Relaxed structures from a DFT study of a Si dangling bond (backed by three Si) near the interface of Al2O3 on Si(001)

They can include metastable forms and reference structures, such as a clean host or a free molecule. Learned potentials proposed many of the starting structures, and made any amorphous part.

A reaction's end (Al54H5O94Si104, net moment 1 μB), relaxed in r2SCAN:
257
Lattice="10.8885 0 0 0 10.8885 0 0.0498 0.3116 31.9149" pbc="T T T"
O 1.446 4.242 0.006
O 4.03 7.085 0.091
Si 8.357 2.57 0.543
Si 0.229 5.29 0.511
Si 5.099 5.913 0.523
Si 5.994 10.425 0.483
Si 7.726 8.761 0.628
Si 10.686 0.429 0.679
Si 2.555 3.188 0.68
Si 3.037 8.246 0.701
Si 6.854 1.332 1.834
Si 1.373 6.958 1.793
Si 6.797 6.97 1.828
Si 1.423 1.549 1.944
Si 9.557 4.161 1.86
Si 9.482 9.69 1.878
Si 4.095 4.338 1.973
Si 4.301 9.676 1.987
Si 5.506 2.838 3.144
Si 2.834 0.156 3.223
Si 8.2 5.589 3.151
Si 0.028 8.311 3.164
Si 8.196 0.135 3.342
Si 10.888 2.855 3.311
Si 2.699 5.66 3.301
Si 5.534 8.268 3.362
Si 6.849 4.218 4.535
Si 1.41 9.675 4.541
Si 4.147 1.539 4.592
Si 1.373 4.25 4.634
Si 9.551 6.957 4.554
Si 9.557 1.503 4.673
Si 4.097 6.961 4.665
Si 6.87 9.642 4.7
Si 5.485 5.564 5.94
Si 0.065 0.13 5.954
Si 5.482 0.161 5.983
Si 2.762 2.879 5.958
Si 8.186 2.894 5.973
Si 0.014 5.616 5.967
Si 2.742 8.342 5.974
Si 8.239 8.286 6.005
Si 1.405 1.504 7.324
Si 6.843 1.524 7.348
Si 4.125 4.231 7.316
Si 9.553 4.25 7.336
Si 6.84 6.925 7.328
Si 1.391 6.971 7.335
Si 4.105 9.69 7.34
Si 9.602 9.673 7.332
Si 2.747 0.151 8.704
Si 8.232 0.151 8.682
Si 0.029 2.867 8.68
Si 5.469 2.888 8.691
Si 2.772 5.598 8.674
Si 8.202 5.596 8.708
Si 0.052 8.335 8.704
Si 5.479 8.31 8.677
Si 4.111 1.52 10.035
Si 1.4 4.236 10.025
Si 9.561 6.993 10.042
Si 6.862 9.671 10.03
Si 9.567 1.512 10.081
Si 6.838 4.234 10.059
Si 4.131 6.946 10.059
Si 1.39 9.686 10.089
Si 5.515 0.181 11.348
Si 2.737 2.857 11.387
Si 8.166 2.862 11.424
Si 0.043 5.626 11.351
Si 5.529 5.618 11.432
Si 2.76 8.302 11.408
Si 8.205 8.325 11.43
Si 0.028 0.151 11.468
Si 4.157 4.189 12.695
Si 9.524 4.312 12.677
Si 4.186 9.689 12.664
Si 1.398 1.526 12.814
Si 6.814 1.49 12.819
Si 1.382 6.941 12.766
Si 6.897 6.967 12.848
Si 9.515 9.691 12.838
Si 10.832 2.968 14.008
Si 2.819 5.542 13.998
Si 2.863 11.005 14.039
Si 10.879 8.279 14.132
Si 5.532 8.428 14.086
Si 8.127 0.159 14.245
Si 5.448 2.863 14.158
Si 8.268 5.576 14.205
Si 1.426 4.208 15.327
Si 4.179 6.968 15.264
Si 1.449 9.665 15.327
Si 9.463 1.692 15.453
Si 6.837 4.191 15.524
Si 4.097 1.482 15.556
Si 9.596 6.951 15.65
Si 6.764 9.689 15.703
Si 0.46 0.646 16.246
Si 2.135 2.303 16.488
Si 5.722 5.904 16.63
Si 2.655 8.103 16.565
Si 0.494 5.804 16.719
Si 7.952 2.726 17.023
Si 7.989 8.105 16.995
Si 5.59 0.433 17.068
O 1.561 7.003 17.164
O 6.877 6.906 17.296
O 6.967 1.375 17.519
H 4.929 5.372 17.758
O 0.118 0.404 17.913
O 3.4 8.76 17.868
O 2.048 2.372 18.172
O 0.393 5.055 18.186
H 10.093 0.536 18.256
O 8.554 8.756 18.369
O 8.318 3.314 18.471
H 2.084 9.54 18.57
O 5.193 0.35 18.728
Al 1.476 0.884 19.181
Al 0.994 3.63 19.218
O 1.602 9.924 19.339
Al 7.014 0.857 19.385
O 5.466 7.593 19.548
Al 3.774 8.169 19.466
O 8.82 0.602 19.56
O 2.449 4.644 19.6
Al 1.137 6.021 19.715
O 0.345 2.093 19.836
O 5.377 4.681 19.82
O 7.917 5.574 19.859
Al 8.671 9.582 19.924
Al 6.255 6.116 20.011
O 2.255 7.429 20.031
Al 7.646 3.743 20.13
O 10.689 7.196 20.11
O 6.594 2.272 20.302
O 6.954 10.138 20.31
O 2.802 0.995 20.44
Al 4.384 11.073 20.387
O 0.192 4.704 20.546
Al 0.852 8.669 20.461
Al 3.867 4.394 20.56
Al 9.797 1.599 20.686
Al 9.133 6.561 20.712
O 4.295 9.36 20.67
O 10.227 9.646 20.772
Al 6.045 8.687 20.953
O 8.121 8.077 21.075
O 9.05 3.124 21.19
O 4.079 2.974 21.582
O 6.097 6.628 21.753
O 5.225 0.694 21.873
Al 2.7 1.899 21.982
Al 5.821 2.473 22.039
O 6.897 4.042 22.047
O 3.411 5.469 21.994
O 10.55 0.907 22.094
O 1.377 9.195 22.137
Al 10.456 4.393 22.154
O 1.456 3.148 22.343
O 9.075 5.651 22.254
Al 10.613 10.019 22.542
Al 4.653 6.45 22.734
O 6.232 9.115 22.72
O 7.357 1.647 22.883
Al 8.202 8.417 22.883
Al 6.67 10.91 22.874
Al 8.297 3.11 22.98
Al 2.17 4.638 22.972
O 0.721 5.605 23.048
Al 7.215 5.552 23.097
O 9.999 8.278 23.161
O 8.372 10.195 23.225
O 2.122 0.915 23.311
O 3.982 7.944 23.254
Al 2.434 8.747 23.43
O 10.043 3.151 23.476
Al 0.382 1.782 23.556
O 5.281 2.711 23.936
O 5.479 5.552 23.968
Al 10.9 6.972 23.956
O 7.644 7.128 23.952
O 7.919 4.325 24.317
Al 4.985 9.171 24.26
O 10.742 10.789 24.272
O 2.985 4.093 24.406
O 5.749 10.816 24.473
O 1.461 7.831 24.589
Al 4.745 4.183 24.691
O 3.221 9.787 24.667
Al 9.112 10.474 24.838
Al 2.151 0.433 25.073
Al 5.074 1.407 25.067
O 1.029 2.036 25.313
O 10.236 6.137 25.353
Al 8.855 5.038 25.591
Al 7.381 7.659 25.645
O 5.693 8.274 25.634
O 3.445 1.565 25.682
O 8.527 9.035 25.685
Al 2.308 3.151 25.852
O 8.543 0.608 26.171
Al 1.973 8.406 26.229
O 7.704 6.076 26.438
O 1.451 10.194 26.428
O 5.867 2.007 26.543
O 4.476 4.325 26.468
O 1.838 4.908 26.511
O 9.86 4.2 26.805
O 3.454 7.421 26.757
Al 0.269 5.713 26.91
Al 3.373 5.682 27.056
Al 7.342 1.359 27.169
O 0.775 7.491 27.189
Al 5.171 8.093 27.41
Al 8.212 9.734 27.358
Al 4.713 2.847 27.665
O 2.716 2.885 27.732
O 7.237 8.266 27.665
Al 0.406 10.84 27.732
O 9.927 9.702 27.934
Al 9.664 2.954 27.991
O 7.95 2.632 28.172
Al 7.599 6.565 28.166
O 7.038 10.87 28.199
O 10.604 1.494 28.327
O 5.639 6.524 28.252
O 4.67 9.412 28.367
O 9.419 6.864 28.523
Al 10.619 8.112 28.486
O 0.509 5.199 28.671
O 4.418 1.336 28.753
O 3.302 5.262 28.839
Al 2.689 1.523 28.941
O 5.585 3.76 28.943
Al 1.896 4.174 28.908
O 1.789 10.92 28.921
Al 5.44 10.738 29.113
O 7.946 5.201 29.285
Al 4.988 5.384 29.413
Al 7.265 3.617 29.527
Al 9.799 5.386 29.613
O 9.898 3.494 29.675
O 1.633 2.663 29.896
O 0.549 8.572 29.878
Al 10.833 2.051 30.184
Al 1.392 9.928 30.372
O 5.698 10.913 30.825
O 0.382 0.409 31.026
O 5.52 5.542 31.024
O 7.526 3.142 31.145
O 10.288 6.007 31.149
H 8.195 8.699 31.155
H 3.425 2.883 31.514
O 2.629 9.603 31.475
O 9.777 1.973 31.872

A reaction's end (Al54H5O94Si104, net moment 1 μB), relaxed in r2SCAN under constraints:
257
Lattice="10.8885 0 0 0 10.8885 0 0.0498 0.3116 31.9149" pbc="T T T"
O 1.461 4.256 0.016
O 4.043 7.099 0.096
Si 8.371 2.585 0.544
Si 0.244 5.302 0.515
Si 5.113 5.925 0.523
Si 6.011 10.438 0.482
Si 7.744 8.77 0.625
Si 10.701 0.443 0.673
Si 2.571 3.198 0.678
Si 3.049 8.26 0.7
Si 6.874 1.34 1.836
Si 1.392 6.967 1.797
Si 6.816 6.978 1.826
Si 1.442 1.557 1.942
Si 9.576 4.169 1.865
Si 9.501 9.699 1.873
Si 4.113 4.345 1.972
Si 4.32 9.684 1.986
Si 5.526 2.845 3.143
Si 2.854 0.164 3.22
Si 8.218 5.597 3.151
Si 0.046 8.32 3.164
Si 8.219 0.14 3.341
Si 0.021 2.861 3.312
Si 2.719 5.666 3.302
Si 5.554 8.274 3.36
Si 6.872 4.221 4.534
Si 1.434 9.68 4.539
Si 4.17 1.543 4.591
Si 1.398 4.252 4.636
Si 9.573 6.962 4.554
Si 9.583 1.503 4.675
Si 4.122 6.963 4.663
Si 6.894 9.645 4.699
Si 5.51 5.565 5.941
Si 0.093 0.129 5.957
Si 5.506 0.164 5.981
Si 2.788 2.882 5.96
Si 8.212 2.896 5.97
Si 0.038 5.619 5.966
Si 2.766 8.344 5.97
Si 8.262 8.287 6.007
Si 1.435 1.503 7.327
Si 6.872 1.523 7.345
Si 4.155 4.23 7.32
Si 9.579 4.249 7.334
Si 6.866 6.922 7.331
Si 1.42 6.971 7.331
Si 4.131 9.688 7.337
Si 9.633 9.668 7.333
Si 2.779 0.146 8.707
Si 8.266 0.15 8.678
Si 0.056 2.867 8.68
Si 5.503 2.885 8.693
Si 2.801 5.598 8.672
Si 8.228 5.589 8.712
Si 0.079 8.323 8.709
Si 5.505 8.308 8.678
Si 4.152 1.512 10.036
Si 1.429 4.235 10.021
Si 6.902 9.665 10.019
Si 9.598 1.51 10.083
Si 6.874 4.224 10.071
Si 4.157 6.944 10.063
Si 9.594 6.973 10.052
Si 1.417 9.68 10.088
Si 5.571 0.174 11.35
Si 2.769 2.853 11.377
Si 8.208 2.854 11.449
Si 0.067 5.6 11.376
Si 5.558 5.611 11.437
Si 2.782 8.299 11.417
Si 8.24 8.32 11.43
Si 0.055 0.145 11.473
Si 4.231 9.685 12.647
Si 4.182 4.179 12.692
Si 9.576 4.269 12.735
Si 1.438 1.521 12.805
Si 6.87 1.469 12.848
Si 1.391 6.941 12.778
Si 6.942 6.955 12.845
Si 9.543 9.684 12.849
Si 2.832 5.527 13.996
Si 2.917 11.008 14.025
Si 10.876 2.901 14.099
Si 5.557 8.408 14.078
Si 5.481 2.855 14.155
Si 8.313 5.575 14.237
Si 10.891 8.288 14.171
Si 8.186 11.018 14.31
Si 4.182 6.964 15.239
Si 1.503 9.689 15.306
Si 1.454 4.216 15.363
Si 6.867 4.173 15.518
Si 4.123 1.492 15.555
Si 9.547 1.607 15.603
Si 9.592 6.977 15.714
Si 6.747 9.667 15.72
Si 0.601 0.626 16.368
Si 2.209 2.349 16.58
Si 5.659 5.828 16.621
Si 2.709 8.143 16.578
Si 0.531 5.839 16.743
Si 7.869 8.049 17.048
Si 5.586 0.429 17.09
Si 7.965 2.712 17.056
O 1.657 6.984 17.126
O 6.788 6.831 17.336
O 10.715 9.266 17.415
O 6.956 1.378 17.521
H 4.826 5.254 17.698
O 3.559 8.77 17.796
H 9.866 9.126 17.872
H 0.47 9.587 18.113
O 2.242 2.457 18.248
O 0.411 5.087 18.198
O 8.268 3.347 18.488
O 8.355 8.723 18.457
O 5.187 0.361 18.738
Al 1.614 0.921 19.212
Al 1.043 3.671 19.221
O 1.386 10.092 19.267
Al 6.986 0.892 19.417
Al 3.724 8.273 19.438
O 8.743 0.59 19.608
O 0.303 2.077 19.593
O 2.475 4.73 19.601
O 5.419 7.644 19.579
Al 1.136 6.079 19.744
O 5.402 4.719 19.81
O 7.907 5.627 19.865
Al 6.245 6.178 20
O 2.213 7.526 19.988
Al 8.568 9.633 20.002
Al 7.607 3.787 20.148
O 10.666 7.23 20.108
O 6.548 2.305 20.318
Al 4.418 0.202 20.422
Al 0.831 8.798 20.391
O 6.855 10.189 20.403
O 2.865 1.043 20.482
Al 9.819 1.611 20.588
Al 3.887 4.45 20.56
O 0.243 4.698 20.56
Al 9.104 6.635 20.716
O 4.242 9.395 20.713
O 10.129 9.627 20.812
Al 5.979 8.689 21.013
O 8.057 8.112 21.114
O 9.051 3.132 21.154
O 4.106 3.049 21.607
O 6.071 6.659 21.76
O 5.174 0.747 21.939
O 10.62 0.949 22.001
Al 2.79 1.91 22.036
O 6.91 4.072 22.047
O 3.393 5.514 21.995
Al 5.82 2.514 22.064
Al 10.428 4.435 22.138
O 1.357 9.243 22.114
O 9.068 5.692 22.241
O 1.503 3.128 22.35
Al 10.608 10.062 22.514
Al 4.633 6.481 22.749
O 6.189 9.141 22.768
O 7.341 1.676 22.895
Al 8.198 8.45 22.912
Al 6.643 10.936 22.889
Al 8.309 3.12 22.962
Al 2.163 4.651 22.96
O 0.708 5.613 23.048
Al 7.212 5.579 23.101
O 9.986 8.314 23.187
O 8.339 10.23 23.23
O 2.162 0.908 23.326
O 3.96 7.974 23.268
O 10.053 3.17 23.439
Al 2.414 8.792 23.409
Al 0.409 1.81 23.5
Al 10.895 6.997 23.947
O 5.278 2.748 23.957
O 5.477 5.58 23.972
O 7.638 7.15 23.965
O 10.712 10.862 24.223
O 7.936 4.347 24.307
Al 4.97 9.193 24.285
O 2.981 4.136 24.411
O 5.733 10.843 24.505
O 1.452 7.859 24.569
Al 4.738 4.22 24.701
O 3.197 9.782 24.716
Al 9.103 10.517 24.827
Al 2.152 0.47 25.086
Al 5.075 1.442 25.085
O 1.036 2.071 25.288
O 10.236 6.164 25.353
Al 8.856 5.065 25.59
O 3.447 1.597 25.702
Al 7.383 7.688 25.655
O 5.692 8.296 25.651
O 8.524 9.073 25.683
Al 2.302 3.184 25.847
O 8.55 0.638 26.181
Al 1.984 8.452 26.195
O 7.706 6.101 26.444
O 1.42 10.237 26.417
O 4.475 4.361 26.478
O 1.835 4.935 26.523
O 5.873 2.045 26.556
O 9.86 4.23 26.81
O 3.453 7.452 26.76
Al 0.269 5.752 26.909
Al 3.368 5.716 27.059
Al 7.346 1.392 27.177
O 0.784 7.532 27.174
Al 5.167 8.119 27.418
Al 8.215 9.767 27.356
O 2.716 2.914 27.733
Al 4.713 2.88 27.669
O 7.249 8.295 27.67
Al 0.397 10.872 27.732
O 9.925 9.732 27.946
Al 9.665 2.988 27.997
O 7.954 2.66 28.186
Al 7.607 6.595 28.171
O 7.038 10.899 28.203
O 10.607 1.527 28.333
O 5.646 6.557 28.264
O 4.672 9.437 28.38
O 9.43 6.891 28.524
Al 10.63 8.142 28.477
O 0.512 5.234 28.674
O 4.42 1.365 28.761
O 3.304 5.293 28.843
Al 2.69 1.55 28.937
O 5.589 3.789 28.949
Al 1.898 4.202 28.896
O 1.792 10.945 28.916
Al 5.444 10.767 29.114
O 7.954 5.233 29.295
Al 4.991 5.412 29.413
Al 7.269 3.649 29.535
Al 9.809 5.417 29.616
O 9.907 3.525 29.683
O 1.64 2.692 29.898
O 0.559 8.59 29.876
Al 10.842 2.078 30.18
Al 1.405 9.946 30.363
O 5.708 10.936 30.83
O 0.397 0.431 31.023
O 5.529 5.556 31.026
O 7.535 3.168 31.153
O 10.298 6.026 31.161
H 8.214 8.707 31.154
H 3.439 2.892 31.512
O 2.632 9.618 31.48
O 9.788 1.988 31.874

A reaction's end (Al54H5O94Si104, net moment 1 μB), relaxed in r2SCAN:
257
Lattice="10.8885 0 0 0 10.8885 0 0.0498 0.3116 31.9149" pbc="T T T"
O 1.445 4.24 0.012
O 4.033 7.088 0.09
Si 8.358 2.574 0.54
Si 0.229 5.287 0.513
Si 5.102 5.913 0.517
Si 5.996 10.425 0.479
Si 7.729 8.757 0.621
Si 10.688 0.433 0.669
Si 2.556 3.184 0.676
Si 3.036 8.248 0.694
Si 6.862 1.327 1.831
Si 1.379 6.953 1.789
Si 6.802 6.965 1.824
Si 1.427 1.544 1.942
Si 9.563 4.155 1.866
Si 9.488 9.686 1.866
Si 4.101 4.332 1.966
Si 4.305 9.671 1.985
Si 5.513 2.832 3.138
Si 2.839 0.151 3.221
Si 8.204 5.583 3.15
Si 0.032 8.304 3.156
Si 8.206 0.127 3.336
Si 0.008 2.846 3.315
Si 2.707 5.653 3.296
Si 5.54 8.261 3.359
Si 6.858 4.205 4.531
Si 1.417 9.661 4.534
Si 4.158 1.531 4.588
Si 1.388 4.241 4.633
Si 9.561 6.949 4.55
Si 9.569 1.486 4.674
Si 4.107 6.948 4.662
Si 6.882 9.632 4.696
Si 5.495 5.548 5.938
Si 0.074 0.105 5.955
Si 5.494 0.151 5.979
Si 2.78 2.872 5.959
Si 8.197 2.879 5.968
Si 0.026 5.606 5.963
Si 2.75 8.33 5.969
Si 8.251 8.274 6.004
Si 1.424 1.483 7.309
Si 6.858 1.509 7.348
Si 4.147 4.217 7.329
Si 9.568 4.232 7.328
Si 6.854 6.906 7.322
Si 1.405 6.957 7.333
Si 9.614 9.649 7.344
Si 4.117 9.676 7.332
Si 2.769 0.141 8.7
Si 8.241 0.134 8.688
Si 0.046 2.837 8.66
Si 5.499 2.872 8.707
Si 2.788 5.588 8.677
Si 8.216 5.575 8.703
Si 0.067 8.305 8.719
Si 5.49 8.291 8.665
Si 4.141 1.497 10.046
Si 1.421 4.194 10
Si 6.866 9.646 10.025
Si 9.588 1.495 10.078
Si 6.878 4.216 10.079
Si 4.15 6.941 10.064
Si 9.577 6.945 10.056
Si 1.411 9.678 10.082
Si 0.052 5.535 11.349
Si 5.535 0.149 11.375
Si 2.766 2.846 11.388
Si 5.547 5.599 11.435
Si 2.786 8.316 11.414
Si 8.213 8.303 11.42
Si 0.046 0.136 11.47
Si 8.22 2.845 11.457
Si 4.185 4.172 12.709
Si 1.4 6.891 12.685
Si 4.182 9.706 12.728
Si 1.425 1.518 12.807
Si 6.867 1.456 12.826
Si 9.601 4.229 12.781
Si 6.913 6.95 12.848
Si 9.524 9.666 12.823
Si 2.844 5.568 13.978
Si 10.867 8.176 14.04
Si 2.837 0.15 14.111
Si 5.547 8.41 14.116
Si 5.485 2.824 14.155
Si 0.037 2.875 14.164
Si 8.286 5.548 14.222
Si 8.192 0.14 14.287
Si 1.41 9.56 15.2
Si 4.192 6.952 15.298
Si 1.512 4.261 15.367
Si 6.87 4.143 15.524
Si 4.104 1.528 15.609
Si 9.588 1.56 15.616
Si 9.59 6.952 15.65
Si 6.783 9.68 15.717
Si 5.729 5.839 16.64
Si 2.657 8.14 16.564
Si 0.154 10.891 16.573
Si 0.504 5.848 16.721
Si 2.941 3.133 16.815
Si 8.003 2.688 17.046
Si 7.97 8.09 17.028
Si 5.604 0.436 17.077
O 1.552 7.055 17.153
O 1.429 0.67 17.314
O 6.882 6.865 17.262
O 6.977 1.37 17.52
H 10.199 10.051 17.463
H 4.962 5.318 17.784
O 3.357 8.837 17.863
O 0.381 5.124 18.187
O 2.305 2.746 18.287
O 8.451 8.688 18.447
O 8.311 3.328 18.479
H 1.838 9.664 18.572
O 5.192 0.355 18.72
Al 1.655 1.028 19
Al 1.001 3.729 19.225
O 1.362 10.045 19.332
Al 7.005 0.882 19.408
O 5.417 7.616 19.527
Al 3.726 8.224 19.456
O 8.768 0.598 19.593
O 0.335 2.099 19.567
O 2.403 4.827 19.693
O 5.322 4.711 19.822
Al 1.087 6.108 19.756
O 7.872 5.594 19.852
Al 8.613 9.626 19.942
Al 6.207 6.138 19.997
O 2.182 7.545 20.023
Al 7.647 3.756 20.136
O 10.629 7.244 20.133
O 6.556 2.306 20.295
O 6.888 10.164 20.347
O 2.843 1.03 20.381
Al 4.409 11.082 20.387
O 0.13 4.734 20.528
Al 0.777 8.749 20.471
Al 9.856 1.608 20.565
Al 3.829 4.459 20.591
Al 9.073 6.598 20.707
O 4.262 9.379 20.685
O 10.128 9.645 20.835
Al 6.017 8.674 20.974
O 8.054 8.094 21.098
O 9.059 3.109 21.16
O 4.057 3.02 21.586
O 6.051 6.667 21.739
O 5.188 0.733 21.89
Al 2.701 1.908 21.948
O 10.624 0.958 22.001
Al 5.798 2.509 22.035
O 6.899 4.064 22.035
O 3.392 5.513 22.039
Al 10.422 4.417 22.138
O 1.337 9.249 22.146
O 9.039 5.672 22.243
O 1.453 3.169 22.296
Al 10.578 10.08 22.535
O 6.197 9.14 22.74
Al 4.637 6.49 22.758
O 7.327 1.671 22.883
Al 8.19 8.446 22.892
Al 6.643 10.933 22.861
Al 8.294 3.111 22.958
Al 2.143 4.656 22.969
O 0.69 5.621 23.038
Al 7.212 5.567 23.096
O 9.976 8.312 23.193
O 8.346 10.229 23.215
O 2.133 0.946 23.299
O 3.958 7.98 23.268
Al 2.41 8.787 23.421
Al 0.38 1.805 23.516
O 10.036 3.167 23.456
O 5.266 2.75 23.933
O 5.478 5.579 23.972
Al 10.885 6.998 23.953
O 7.625 7.149 23.952
O 10.689 10.877 24.232
O 7.919 4.336 24.307
Al 4.969 9.203 24.265
O 2.961 4.123 24.408
O 5.735 10.847 24.479
O 1.449 7.853 24.58
Al 4.723 4.216 24.685
O 3.199 9.814 24.678
Al 9.078 10.517 24.827
Al 2.153 0.475 25.063
Al 5.071 1.444 25.06
O 1.028 2.065 25.291
O 10.227 6.155 25.352
Al 8.844 5.056 25.585
Al 7.368 7.683 25.641
O 5.679 8.302 25.639
O 3.444 1.597 25.686
O 8.505 9.072 25.678
Al 2.296 3.177 25.847
O 8.534 0.637 26.18
Al 1.962 8.438 26.212
O 7.696 6.099 26.435
O 1.418 10.229 26.404
O 5.862 2.04 26.541
O 4.461 4.354 26.466
O 1.823 4.929 26.524
O 9.845 4.223 26.808
O 3.439 7.448 26.756
Al 0.254 5.741 26.91
Al 3.36 5.711 27.055
Al 7.328 1.386 27.173
O 0.765 7.522 27.182
Al 5.158 8.116 27.41
Al 8.2 9.76 27.353
O 2.708 2.905 27.726
Al 4.701 2.871 27.657
O 7.231 8.289 27.666
Al 0.389 10.865 27.719
O 9.914 9.726 27.936
Al 9.65 2.977 27.993
O 7.939 2.65 28.184
Al 7.592 6.587 28.163
O 7.023 10.892 28.198
O 10.596 1.518 28.325
O 5.63 6.547 28.251
O 4.657 9.428 28.377
O 9.412 6.885 28.526
Al 10.609 8.137 28.482
O 0.497 5.225 28.673
O 4.409 1.356 28.752
O 3.292 5.286 28.838
Al 2.68 1.541 28.931
O 5.574 3.78 28.94
Al 1.886 4.195 28.888
O 1.78 10.936 28.907
Al 5.43 10.758 29.111
O 7.938 5.222 29.286
Al 4.978 5.404 29.405
Al 7.252 3.64 29.532
Al 9.792 5.406 29.614
O 9.893 3.514 29.678
O 1.628 2.684 29.889
O 0.539 8.587 29.878
Al 10.831 2.069 30.175
Al 1.394 9.94 30.359
O 5.693 10.926 30.826
O 0.389 0.425 31.018
O 5.519 5.548 31.018
H 8.195 8.691 31.149
O 7.522 3.161 31.151
O 10.281 6.012 31.159
H 3.422 2.875 31.509
O 2.623 9.606 31.472
O 9.775 1.977 31.869
